Relaxed structures from a DFT study of these cases:
- an O vacancy with added H and F near the interface of amorphous HfO2 on amorphous In3GaZn2O8
- an O vacancy near the interface of amorphous HfO2 on amorphous In3GaZn2O8

They can include metastable forms and reference structures, such as a clean host or a free molecule. Learned potentials proposed many of the starting structures, and made any amorphous part.

A periodic cell (FGa10HHf40In30O159Zn20), relaxed in r2SCAN:
261
Lattice="11 0 0 0 11 0 0 0 26.6804" pbc="T T T"
O 4.337 5.739 0.328
In 1.72 9.252 0.264
O 5.059 0.007 0.517
Ga 0.837 4.082 0.743
O 3.47 8.26 0.728
O 10.505 5.391 0.907
In 9.623 1.833 0.958
Zn 5.069 1.875 1.084
O 0.4 7.785 1.125
O 7 5.3 1.432
Zn 6.904 7.393 1.423
O 7.415 9.652 1.478
O 8.852 7.339 1.579
In 9.614 9.386 1.798
O 0.581 2.612 1.912
O 0.703 10.209 1.908
In 1.877 0.952 1.999
O 1.939 5.048 1.984
In 4.861 9.506 1.963
In 3.659 6.502 2.113
Zn 7.222 0.415 2.28
In 8.882 5.262 2.339
O 3.57 2.159 2.415
Ga 0.732 6.455 2.403
O 9.235 0.402 2.482
O 6.424 2.271 2.516
Zn 5.93 4.115 2.468
O 9.14 3.196 2.762
O 5.385 7.607 2.756
O 3.131 10.41 2.942
Zn 3.029 3.795 3.297
O 2.115 7.334 3.296
O 4.599 5.019 3.471
O 5.791 10.707 3.539
O 10.509 5.918 3.662
In 1.544 9.244 3.716
Zn 4.256 0.861 3.828
O 10.271 9.086 3.892
Zn 7.751 2.432 3.977
In 10.997 3.392 3.975
O 7.893 5.62 4.237
O 0.699 1.279 4.251
In 9.954 0.125 4.521
In 5.781 6.586 4.657
In 9.247 7.373 4.678
O 1.861 3.937 4.796
O 7.293 8.103 4.854
O 8.017 0.695 4.951
In 6.649 9.948 5.323
O 3.519 1.363 5.481
O 9.807 3.679 5.635
O 7.066 3.096 5.69
O 3.857 6.924 5.671
O 1.863 9.277 5.769
Ga 8.093 4.657 5.86
In 1.557 1.201 6.216
In 2.627 5.279 6.201
O 4.752 9.723 6.327
O 6.325 5.522 6.36
O 10.691 0.05 6.516
Ga 3.376 8.471 6.541
O 9.905 7.945 6.555
Ga 4.272 0.428 6.9
Zn 5.506 3.589 6.862
In 7.636 1.421 6.984
Zn 0.334 9.171 6.98
O 7.484 10.344 7.198
O 5.576 1.581 7.428
O 3.832 4.24 7.485
O 8.828 5.326 7.451
O 1.039 5.567 7.458
In 10.611 4.008 7.645
O 2.736 0.325 7.881
O 0.883 2.291 7.912
Ga 9.151 7.069 7.949
O 9.113 2.337 8.066
Zn 6.373 6.094 8.16
O 2.89 8.089 8.29
In 10.349 0.578 8.557
O 6.351 4.093 8.774
O 7.546 7.578 8.755
O 0.537 9.754 8.858
Zn 1.48 6.721 8.986
In 7.049 9.72 9.11
Zn 2.169 1.955 9.338
O 10.424 7.037 9.286
Zn 5.437 1.317 9.463
In 4.333 4.474 9.532
In 2.674 9.83 9.501
O 7.316 1.137 9.648
O 4.965 10.377 9.58
In 8.06 3.405 9.676
O 9.095 10.031 9.734
O 10.091 4.287 9.766
O 5.295 6.433 9.811
O 4.012 2.471 9.891
O 2.679 5.627 10.259
Ga 10.541 8.801 10.256
O 10.495 1.196 10.502
O 2.332 0.479 10.724
O 1.357 7.974 10.711
Ga 9.815 5.918 10.794
In 7.031 7.089 11.001
In 3.762 7.237 11.029
In 8.566 0.593 11.241
O 1.716 2.994 11.202
O 8.006 5.268 11.179
O 6.659 9.12 11.175
O 9.185 7.669 11.339
In 10.665 3.049 11.53
O 8.563 2.729 11.614
O 3.538 9.171 11.599
Ga 5.149 10.147 11.576
Zn 0.8 0.386 11.867
In 3.57 1.925 11.94
O 10.852 9.685 12.078
O 5.433 0.919 12.15
O 4.137 4.071 12.185
In 2.09 4.796 12.166
O 10.891 5.234 12.181
O 5.372 6.842 12.514
In 1.364 8.328 12.787
Zn 8.03 4.095 12.879
O 10.804 1.533 13.129
In 9.155 8.806 13.107
O 8.159 10.728 13.056
O 2.607 6.592 13.235
Ga 5.061 5.192 13.264
O 2.565 0.99 13.56
H 6.498 4.579 13.678
O 5.223 9.949 13.653
F 7.219 2.363 13.769
O 10.719 7.488 13.878
Zn 5.875 8.152 13.947
O 1.212 3.924 13.977
O 7.711 7.714 14.041
Hf 6.428 0.548 14.229
Zn 3.395 10.383 14.325
O 9.102 4.625 14.388
Hf 10.938 5.566 14.374
Zn 9.706 0.738 14.607
Hf 1.139 2.015 14.701
O 2.231 8.779 14.688
O 4.362 5.271 14.993
O 5.065 1.98 15.124
Hf 3.121 7.002 15.346
O 0.441 10.967 15.386
O 8.089 0.318 15.467
Zn 8.252 6.7 15.527
O 10.356 2.452 15.627
O 4.888 7.995 15.634
Hf 5.713 3.843 15.831
O 1.47 5.911 15.829
O 9.965 5.935 16.249
O 5.831 10.829 16.203
O 2.418 2.385 16.252
O 6.95 5.383 16.333
O 3.083 10.715 16.284
O 7.404 2.764 16.432
Hf 9.167 3.86 16.423
Hf 1.321 9.745 16.657
Hf 4.291 1.176 16.88
O 7.612 7.925 17.032
Hf 5.792 8.954 17.176
Hf 7.758 0.89 17.346
O 2.487 7.832 17.283
O 4.663 3.456 17.387
O 10.775 8.283 17.362
O 0.088 4.1 17.591
Hf 0.615 6.41 17.643
O 9.467 10.671 17.697
Hf 1.957 3.315 17.93
O 8.585 4.643 18.222
O 9.218 2.069 18.262
Hf 7.045 6.022 18.317
Hf 9.018 8.794 18.33
O 5.91 1.273 18.362
O 5.275 7.398 18.389
O 4.464 9.915 18.509
O 7.197 10.009 18.518
O 1.27 10.673 18.471
O 3.344 1.909 18.689
O 2.152 5.187 18.707
O 0.864 2.126 19.141
Hf 10.459 0.554 19.249
Hf 3.571 8.151 19.344
Hf 10.01 3.67 19.434
O 5.958 4.838 19.353
Hf 5.236 3.007 19.48
O 10.65 5.88 19.496
O 8.3 7.178 19.481
O 1.464 7.723 19.738
O 9.988 9.455 20.007
Hf 5.879 10.697 20.037
Hf 2.482 0.675 20.093
O 6.82 2.466 20.536
Hf 1.501 5.785 20.636
O 3.603 6.58 20.639
O 4.502 1.04 20.739
O 9.802 1.94 20.724
O 8.7 4.505 20.741
O 2.703 9.708 20.728
O 5.066 9.035 20.902
O 0.619 0.177 21.014
O 0.47 3.994 21.029
O 4.259 3.693 21.146
Hf 9.272 6.355 21.129
Hf 0.685 9.069 21.194
O 7.323 10.663 21.376
O 2.283 1.922 21.721
O 0.081 6.979 21.882
Hf 7.485 3.504 22.028
Hf 0.3 2.149 22.087
O 8.02 7.621 22.094
Hf 4.377 5.504 22.207
O 6.39 5.214 22.389
O 2.243 5.641 22.53
Hf 3.892 9.135 22.584
Hf 4.138 2.15 22.657
Hf 8.196 9.536 22.665
O 1.95 8.562 22.821
O 10.21 9.402 22.803
O 4.185 0.03 23.118
O 8.835 5.359 23.087
O 6.176 2.368 23.271
O 8.892 2.611 23.296
O 4.781 7.37 23.272
O 4.022 4.062 23.622
O 0.593 0.675 23.73
O 0.43 3.255 23.816
Hf 7.249 6.594 23.806
Hf 1.342 6.867 23.827
O 7.259 8.656 24.264
O 8.604 10.924 24.259
O 3.207 1.837 24.559
Hf 9.72 4.205 24.55
Hf 7.513 1.709 24.694
Hf 10.498 10.249 24.695
O 6.125 0.19 24.928
O 10.921 5.909 24.903
O 3.729 9.199 24.863
O 5.75 5.796 25.002
O 2.793 6.303 25.053
O 0.577 8.503 25.242
Hf 4.118 0.118 25.264
Hf 1.167 1.892 25.274
O 8.042 3.514 25.506
O 8.395 6.276 25.496
Hf 3.86 4.311 25.594
Hf 4.476 7.382 25.595
Hf 7.275 9.892 26.081
O 10.836 0.565 26.208
O 10.597 3.121 26.201
O 9.282 9.151 26.219
O 5.295 3.14 26.346
O 2.168 3.509 26.281
Zn 6.753 4.693 26.309
Hf 10.025 7.115 26.355
O 2.378 0.314 26.511
O 6.035 8.29 26.559
O 7.921 0.963 26.652

A periodic cell (FGa10HHf40In30O159Zn20, charge +2), relaxed in r2SCAN:
261
Lattice="11 0 0 0 11 0 0 0 26.6804" pbc="T T T"
O 4.33 5.713 0.344
In 1.72 9.243 0.28
O 5.064 10.986 0.522
Ga 0.838 4.073 0.747
O 3.464 8.239 0.743
O 10.51 5.384 0.914
In 9.621 1.824 0.951
Zn 5.05 1.865 1.055
O 0.398 7.775 1.139
O 6.973 5.288 1.441
Zn 6.903 7.385 1.435
O 7.424 9.623 1.484
O 8.852 7.325 1.603
In 9.621 9.377 1.802
O 0.561 2.609 1.912
O 0.708 10.194 1.93
In 1.858 0.945 2.017
O 1.926 5.019 2.025
In 4.852 9.486 1.968
In 3.648 6.479 2.125
Zn 7.216 0.405 2.23
In 8.864 5.252 2.319
O 3.547 2.163 2.381
Ga 0.723 6.442 2.413
O 9.232 0.394 2.48
O 6.37 2.246 2.524
Zn 5.897 4.101 2.469
O 9.111 3.189 2.741
O 5.377 7.59 2.776
O 3.136 10.405 2.958
Zn 3.003 3.766 3.321
O 2.11 7.307 3.323
O 4.57 4.997 3.5
O 5.808 10.686 3.533
O 10.51 5.866 3.675
In 1.565 9.227 3.736
Zn 4.306 0.889 3.754
Zn 7.738 2.395 3.934
In 10.956 3.421 3.943
O 10.284 9.073 3.902
O 0.687 1.294 4.217
O 7.885 5.629 4.219
In 9.972 0.12 4.507
In 5.776 6.567 4.653
In 9.249 7.363 4.665
O 8.03 0.674 4.94
O 1.838 3.818 4.865
O 7.289 8.07 4.933
In 6.663 9.938 5.312
O 3.532 1.421 5.392
O 7.034 3.082 5.633
O 9.763 3.636 5.627
O 3.868 6.887 5.735
Ga 8.065 4.64 5.814
O 1.885 9.202 5.804
In 1.559 1.427 6.146
In 2.615 5.245 6.192
O 6.294 5.467 6.341
O 4.753 9.737 6.334
O 10.74 0.103 6.507
O 9.9 7.997 6.541
Ga 3.413 8.455 6.548
Ga 4.256 0.468 6.783
Zn 5.472 3.581 6.806
In 7.64 1.447 6.917
Zn 0.329 9.225 6.951
O 7.48 10.373 7.204
O 5.577 1.572 7.383
O 8.79 5.367 7.398
O 0.965 5.566 7.37
O 3.797 4.183 7.484
In 10.519 4.014 7.632
O 2.735 0.478 7.804
O 0.834 2.348 7.912
Ga 9.111 7.112 7.894
O 9.061 2.329 8.088
Zn 6.453 6.033 8.135
O 2.978 8.156 8.372
In 10.333 0.596 8.528
O 7.522 7.587 8.738
O 6.364 4.067 8.772
Zn 1.306 6.602 8.94
O 0.57 9.769 8.878
In 7.053 9.71 9.082
Zn 2.127 2.117 9.327
O 10.351 7.039 9.264
Zn 5.412 1.285 9.357
In 2.676 10.059 9.362
In 4.379 4.461 9.52
O 4.896 10.377 9.61
O 7.27 1.16 9.713
O 9.112 10.018 9.715
O 4.02 2.459 9.846
In 8.017 3.334 9.757
O 10.034 4.259 9.778
O 5.317 6.427 9.77
O 2.656 5.587 10.081
Ga 10.557 8.776 10.246
In 3.621 7.434 10.36
O 10.418 1.217 10.493
O 1.325 7.788 10.694
O 2.354 0.532 10.776
Ga 9.77 5.916 10.769
In 6.995 7.11 11.004
O 1.66 3.022 11.129
O 7.976 5.266 11.132
O 6.662 9.171 11.129
In 8.522 0.533 11.233
O 9.157 7.661 11.358
In 10.618 3.035 11.574
O 3.515 9.073 11.605
Ga 5.111 10.108 11.588
Zn 0.741 0.359 11.745
O 8.494 2.693 11.798
In 3.614 2.005 11.858
In 2.002 4.876 11.996
O 10.962 9.619 12.029
O 4.06 4.14 12.082
O 10.84 5.221 12.161
O 5.439 0.885 12.252
O 5.629 6.778 12.617
In 1.598 8.304 12.722
Zn 8.092 4.293 12.843
O 10.945 1.48 13.116
In 9.319 8.781 13.123
O 8.25 10.75 13.099
Ga 4.607 5.428 13.23
O 2.777 6.465 13.283
O 5.336 9.807 13.619
O 2.854 1.361 13.712
F 6.298 4.124 13.716
O 10.903 7.466 13.812
O 1.189 3.957 13.93
Zn 6.032 8.011 14.025
Hf 6.392 0.428 14.215
H 3.619 1.635 14.268
O 7.893 7.923 14.251
O 9.085 4.711 14.405
Hf 10.968 5.578 14.391
Zn 9.721 0.673 14.567
Hf 1.079 2.101 14.744
O 2.235 8.691 14.73
Zn 3.818 9.841 14.802
O 5.16 1.953 15.061
O 4.378 5.324 15.072
O 8.047 0.46 15.436
O 0.427 10.984 15.373
Hf 3.105 6.953 15.483
O 10.313 2.49 15.587
Zn 8.321 6.731 15.611
O 4.859 8.093 15.64
Hf 5.764 3.906 15.805
O 1.477 5.856 15.884
O 5.751 10.742 16.116
O 2.423 2.395 16.25
O 10.006 5.956 16.273
O 3.049 10.74 16.315
O 7.435 2.813 16.356
Hf 9.175 3.918 16.447
O 6.964 5.432 16.364
Hf 1.268 9.768 16.676
Hf 4.311 1.208 16.895
O 7.619 7.913 17.108
O 4.664 3.408 17.343
O 2.487 7.825 17.328
Hf 5.829 8.949 17.257
Hf 7.8 0.949 17.356
O 10.778 8.294 17.377
O 0.096 4.091 17.6
Hf 0.622 6.415 17.705
O 9.479 10.688 17.681
Hf 1.97 3.321 17.95
O 8.592 4.66 18.237
O 5.932 1.282 18.302
O 9.223 2.096 18.253
Hf 7.061 6.036 18.366
O 5.262 7.384 18.394
Hf 9.031 8.813 18.366
O 4.488 9.92 18.524
O 7.214 10.049 18.512
O 1.259 10.682 18.47
O 3.35 1.886 18.682
O 2.162 5.182 18.732
O 0.875 2.13 19.153
Hf 10.464 0.561 19.268
O 5.942 4.832 19.341
Hf 3.565 8.156 19.383
Hf 5.233 3.008 19.476
Hf 10.028 3.682 19.462
O 10.654 5.869 19.513
O 8.32 7.193 19.52
O 1.457 7.716 19.746
O 9.996 9.487 20.016
Hf 2.487 0.675 20.112
Hf 5.89 10.709 20.069
O 6.82 2.442 20.511
O 4.506 1.041 20.734
O 9.805 1.945 20.724
O 8.688 4.505 20.741
Hf 1.508 5.78 20.672
O 3.605 6.589 20.66
O 2.701 9.704 20.731
O 5.074 9.045 20.912
O 0.623 0.177 21.022
O 0.469 3.995 21.047
O 4.264 3.689 21.144
Hf 9.273 6.346 21.177
Hf 0.688 9.068 21.221
O 7.34 10.658 21.387
O 2.284 1.922 21.728
O 0.089 6.976 21.894
Hf 7.485 3.477 22.023
Hf 0.301 2.138 22.11
O 8.017 7.614 22.117
Hf 4.388 5.495 22.225
O 6.399 5.193 22.395
O 2.251 5.638 22.55
Hf 3.9 9.122 22.609
Hf 4.139 2.147 22.671
Hf 8.195 9.53 22.691
O 1.956 8.558 22.829
O 10.21 9.394 22.813
O 4.182 0.023 23.12
O 8.84 5.355 23.097
O 6.18 2.35 23.261
O 8.893 2.603 23.296
O 4.799 7.357 23.278
O 4.026 4.051 23.625
O 0.591 0.668 23.738
O 0.439 3.248 23.824
Hf 7.243 6.582 23.824
Hf 1.346 6.863 23.854
O 7.255 8.644 24.283
O 8.606 10.917 24.277
O 3.211 1.831 24.569
Hf 9.724 4.192 24.558
Hf 7.506 1.7 24.706
Hf 10.5 10.241 24.713
O 6.123 0.178 24.932
O 10.919 5.902 24.91
O 3.74 9.182 24.865
O 5.742 5.778 25.013
O 2.796 6.29 25.067
Hf 4.117 0.105 25.27
Hf 1.174 1.881 25.287
O 0.582 8.493 25.254
O 8.049 3.499 25.516
O 8.39 6.263 25.512
Hf 3.865 4.293 25.601
Hf 4.475 7.365 25.614
Hf 7.27 9.875 26.09
O 10.839 0.553 26.221
O 10.601 3.111 26.201
O 9.283 9.137 26.227
O 5.311 3.117 26.321
O 2.171 3.499 26.292
Zn 6.759 4.678 26.315
Hf 10.024 7.105 26.362
O 2.379 0.298 26.515
O 6.029 8.274 26.576
O 7.907 0.95 26.671

A periodic cell (FGa10HHf40In30O159Zn20, charge +2), relaxed in r2SCAN:
261
Lattice="11 0 0 0 11 0 0 0 26.6804" pbc="T T T"
O 4.336 5.724 0.337
In 1.725 9.252 0.281
O 5.069 10.997 0.524
O 3.471 8.249 0.735
Ga 0.84 4.079 0.751
O 10.512 5.389 0.912
In 9.627 1.828 0.955
Zn 5.051 1.875 1.062
O 0.406 7.778 1.138
O 6.978 5.296 1.436
Zn 6.905 7.394 1.437
O 7.429 9.632 1.48
O 8.856 7.331 1.599
In 9.621 9.384 1.803
O 0.564 2.614 1.915
O 0.706 10.2 1.927
In 1.859 0.95 2.021
O 1.93 5.027 2.022
In 4.849 9.494 1.968
In 3.65 6.486 2.118
Zn 7.216 0.411 2.232
In 8.867 5.255 2.317
O 3.549 2.168 2.385
Ga 0.726 6.446 2.414
O 9.232 0.4 2.484
O 6.377 2.252 2.523
Zn 5.907 4.107 2.468
O 9.112 3.192 2.744
O 5.377 7.596 2.772
O 3.132 10.409 2.958
Zn 3.004 3.774 3.321
O 2.114 7.315 3.317
O 4.574 5.001 3.49
O 5.805 10.692 3.529
O 10.508 5.871 3.672
In 1.557 9.232 3.732
Zn 4.301 0.892 3.762
Zn 7.74 2.394 3.941
O 10.278 9.075 3.903
In 10.954 3.418 3.951
O 0.684 1.292 4.227
O 7.879 5.619 4.219
In 9.965 0.121 4.515
In 5.767 6.563 4.653
In 9.241 7.359 4.66
O 8.022 0.671 4.944
O 1.835 3.828 4.858
O 7.281 8.065 4.92
In 6.655 9.932 5.306
O 3.528 1.425 5.398
O 7.026 3.071 5.641
O 9.753 3.628 5.629
O 3.856 6.877 5.733
Ga 8.053 4.632 5.818
O 1.864 9.192 5.799
In 1.551 1.409 6.161
In 2.606 5.236 6.203
O 6.28 5.46 6.341
O 4.74 9.729 6.314
O 10.723 0.097 6.516
O 9.877 7.98 6.542
Ga 3.398 8.45 6.534
Ga 4.25 0.458 6.784
Zn 5.458 3.565 6.8
In 7.624 1.43 6.93
Zn 0.303 9.212 6.944
O 7.463 10.356 7.201
O 5.562 1.562 7.401
O 8.771 5.347 7.407
O 0.946 5.549 7.37
O 3.787 4.163 7.487
In 10.503 3.995 7.638
O 2.72 0.448 7.787
O 0.827 2.335 7.929
Ga 9.075 7.1 7.893
O 9.05 2.315 8.097
Zn 6.428 6.012 8.143
O 2.964 8.144 8.355
In 10.324 0.582 8.546
O 7.488 7.575 8.741
O 6.347 4.045 8.77
Zn 1.264 6.585 8.936
O 0.539 9.742 8.868
In 7.025 9.705 9.084
O 10.308 7.022 9.264
Zn 5.386 1.274 9.383
Zn 2.102 2.086 9.364
In 2.646 10.042 9.352
In 4.363 4.414 9.525
O 4.88 10.358 9.596
O 7.252 1.131 9.708
O 9.082 9.999 9.721
In 7.994 3.315 9.756
O 10.014 4.248 9.789
O 5.306 6.381 9.797
O 3.996 2.429 9.909
O 2.644 5.562 10.061
Ga 10.521 8.768 10.244
In 3.608 7.414 10.315
O 10.394 1.189 10.516
O 2.3 0.518 10.734
O 1.282 7.749 10.664
Ga 9.755 5.908 10.778
In 6.985 7.099 11.018
O 7.964 5.262 11.149
O 6.618 9.14 11.132
In 8.498 0.519 11.246
O 1.626 2.99 11.157
O 9.153 7.653 11.376
O 3.467 9.061 11.547
In 10.575 3.017 11.568
Ga 5.075 10.084 11.578
Zn 0.752 0.381 11.832
O 8.435 2.687 11.794
In 3.571 1.944 11.941
In 1.986 4.857 11.96
O 10.95 9.621 12.032
O 4.034 4.096 12.104
O 5.419 0.854 12.241
O 10.834 5.197 12.176
O 5.615 6.796 12.645
In 1.575 8.287 12.664
Zn 8.092 4.287 12.853
O 10.836 1.529 13.138
In 9.311 8.783 13.14
O 8.161 10.693 13.077
Ga 4.573 5.447 13.165
O 2.795 6.476 13.241
O 2.627 1.022 13.573
F 6.27 4.271 13.746
O 5.17 9.818 13.652
O 10.921 7.448 13.808
O 1.315 3.957 13.935
Zn 5.988 8.088 14.024
Hf 6.376 0.365 14.201
O 7.862 7.913 14.237
O 9.118 4.674 14.406
Hf 0.015 5.561 14.376
Zn 3.39 10.42 14.365
Zn 9.744 0.758 14.636
O 2.26 8.812 14.63
Hf 1.197 2.045 14.682
H 3.332 4.559 15.031
O 4.143 5.11 15.044
O 5.274 1.936 15.055
O 0.451 0.003 15.383
O 8.065 0.455 15.427
Hf 3.074 7.179 15.456
O 10.44 2.497 15.612
Zn 8.308 6.713 15.598
O 4.945 7.864 15.68
Hf 5.887 3.826 15.818
O 1.535 5.899 15.856
O 5.788 10.715 16.128
O 2.494 2.489 16.202
O 10.039 5.956 16.239
O 6.893 5.472 16.343
O 3.053 10.775 16.299
O 7.524 2.812 16.358
Hf 9.279 3.898 16.438
Hf 1.283 9.813 16.72
Hf 4.353 1.197 16.852
O 7.64 7.911 17.101
Hf 5.828 8.927 17.218
O 4.745 3.392 17.327
O 2.464 7.931 17.269
Hf 7.826 0.917 17.35
O 10.784 8.298 17.38
O 0.125 4.123 17.605
Hf 0.636 6.423 17.677
O 9.506 10.691 17.688
Hf 1.993 3.33 17.936
O 9.248 2.102 18.249
O 8.613 4.681 18.195
O 5.963 1.273 18.299
Hf 7.069 6.04 18.359
O 5.287 7.402 18.436
Hf 9.039 8.81 18.372
O 4.507 9.927 18.509
O 7.231 10.036 18.503
O 1.271 10.709 18.498
O 3.369 1.892 18.651
O 2.188 5.196 18.708
O 0.89 2.152 19.147
Hf 10.471 0.583 19.283
O 5.964 4.827 19.338
Hf 3.626 8.19 19.434
Hf 5.258 3.002 19.471
Hf 10.039 3.704 19.458
O 10.677 5.898 19.497
O 8.329 7.197 19.52
O 1.508 7.743 19.744
O 10.013 9.497 20.021
Hf 5.903 10.716 20.042
Hf 2.501 0.708 20.111
O 6.844 2.441 20.508
O 4.522 1.054 20.722
O 9.815 1.975 20.727
O 8.69 4.527 20.717
Hf 1.534 5.804 20.656
O 3.631 6.584 20.663
O 2.716 9.745 20.75
O 5.07 9.049 20.905
O 0.632 0.205 21.029
O 0.476 4.021 21.038
O 4.294 3.695 21.143
Hf 9.294 6.36 21.171
Hf 0.707 9.091 21.218
O 7.342 10.648 21.373
O 2.299 1.951 21.727
O 0.112 6.997 21.88
Hf 7.506 3.488 22.016
Hf 0.314 2.164 22.114
O 8.038 7.622 22.114
Hf 4.405 5.502 22.23
O 6.417 5.202 22.395
O 2.262 5.646 22.541
Hf 3.909 9.144 22.626
Hf 4.157 2.162 22.671
Hf 8.212 9.538 22.685
O 1.972 8.572 22.832
O 10.227 9.407 22.81
O 4.197 0.045 23.122
O 8.861 5.36 23.082
O 6.198 2.362 23.255
O 8.91 2.615 23.294
O 4.812 7.372 23.276
O 4.036 4.058 23.626
O 0.601 0.685 23.738
O 0.451 3.267 23.828
Hf 7.261 6.589 23.82
Hf 1.357 6.871 23.845
O 7.272 8.652 24.277
O 8.618 10.927 24.269
O 3.221 1.847 24.573
Hf 9.731 4.209 24.563
Hf 7.521 1.707 24.701
Hf 10.512 10.252 24.71
O 6.134 0.19 24.932
O 10.934 5.914 24.91
O 3.757 9.199 24.862
O 5.756 5.79 25.008
O 2.808 6.3 25.057
Hf 4.128 0.123 25.276
Hf 1.182 1.892 25.289
O 0.593 8.504 25.252
O 8.053 3.508 25.511
O 8.411 6.258 25.5
Hf 3.866 4.301 25.601
Hf 4.487 7.374 25.608
Hf 7.281 9.883 26.086
O 10.848 0.561 26.221
O 10.605 3.118 26.201
O 9.292 9.145 26.224
O 5.31 3.128 26.327
O 2.175 3.51 26.296
Zn 6.759 4.682 26.312
Hf 10.036 7.114 26.361
O 2.386 0.308 26.517
O 6.041 8.282 26.569
O 7.919 0.957 26.665
